Relaxed point defects in Mg2ZnTe3 (Cc)

Each is one defect in a periodic cell, named by the atoms that it adds and removes. Nearby atoms may have rearranged, and its site needn't be the most stable one. Unless it was free, the lattice is the bulk crystal's, which may come from another functional.

One interstitial O atom (Mg24OTe36Zn12), relaxed in r2SCAN+rVV10 with the lattice free:
73
Lattice="-9.0062 6.662 -7.3004 -0.0664 -13.4715 -0.0533 -5.1208 -13.4389 14.5612" pbc="T T T"
Mg -6.289 -1.457 -3.801
Mg -10.34 -7.957 -3.654
Zn -6.502 -5.775 -3.671
Zn -10.167 0.95 -3.673
Mg -6.451 3.283 -3.711
O -4.453 -1.957 -3.51
Te -7.62 0.895 -2.856
Te -3.895 -10.129 -2.845
Te -4.019 -5.644 -2.795
Te -7.748 -3.607 -2.814
Te -7.731 -7.905 -2.702
Te -3.255 -0.853 -2.33
Mg -7.77 -12.406 -0.127
Mg -3.913 -10.141 -0.062
Zn -7.741 -7.882 -0.044
Mg -3.87 -5.617 -0.024
Mg -7.744 -3.459 -0.047
Zn -11.567 -1.136 -0.033
Zn -3.882 -1.042 0.252
Te -8.982 -10.069 0.793
Te -1.294 -9.983 0.817
Te -5.246 -7.875 0.837
Te -9.066 -1.179 0.833
Te -8.987 -5.761 0.935
Te -5.111 -3.272 0.857
Te -1.313 -1.105 0.921
Te -5.21 -12.38 1.007
Te -1.258 -5.687 0.962
Mg -12.871 -16.788 3.533
Mg -5.175 -16.83 3.592
Mg -9.04 -14.616 3.562
Mg -9.041 -10.096 3.575
Mg -1.346 -10.08 3.594
Mg -5.142 -7.884 3.614
Zn -9.009 -5.718 3.594
Zn -5.206 -12.376 3.663
Te -10.255 -16.977 4.386
Te -2.521 -17.005 4.442
Te -10.415 -12.359 4.43
Te -2.695 -12.348 4.48
Te -6.424 -10.194 4.503
Te -6.505 -5.627 4.466
Te -6.433 -14.525 4.585
Te -10.308 -7.814 4.574
Te -2.528 -7.769 4.605
Mg -14.165 -19.079 7.219
Mg -6.472 -19.1 7.191
Mg -10.324 -16.92 7.151
Mg -2.61 -16.879 7.22
Zn -6.446 -14.571 7.248
Mg -10.335 -12.367 7.212
Zn -10.297 -7.848 7.238
Mg -2.597 -12.329 7.259
Mg -6.453 -10.155 7.273
Te -7.702 -16.759 8.026
Te -11.684 -14.657 8.006
Te -3.951 -14.601 8.112
Te -11.565 -10.026 8.073
Te -3.814 -9.98 8.116
Te -7.796 -7.874 8.108
Te -11.568 -19.197 8.214
Te -3.874 -19.16 8.21
Te -7.722 -12.455 8.25
Mg -7.749 -21.267 10.826
Mg -8.119 -16.716 10.757
Zn -3.931 -19.038 10.884
Mg -3.941 -14.634 10.901
Zn -7.608 -12.15 10.866
Te -5.312 -16.936 11.662
Te -5.154 -21.198 11.833
Te -5.123 -12.252 11.781
Mg -5.185 -16.836 14.436
Zn -5.18 -21.245 14.488
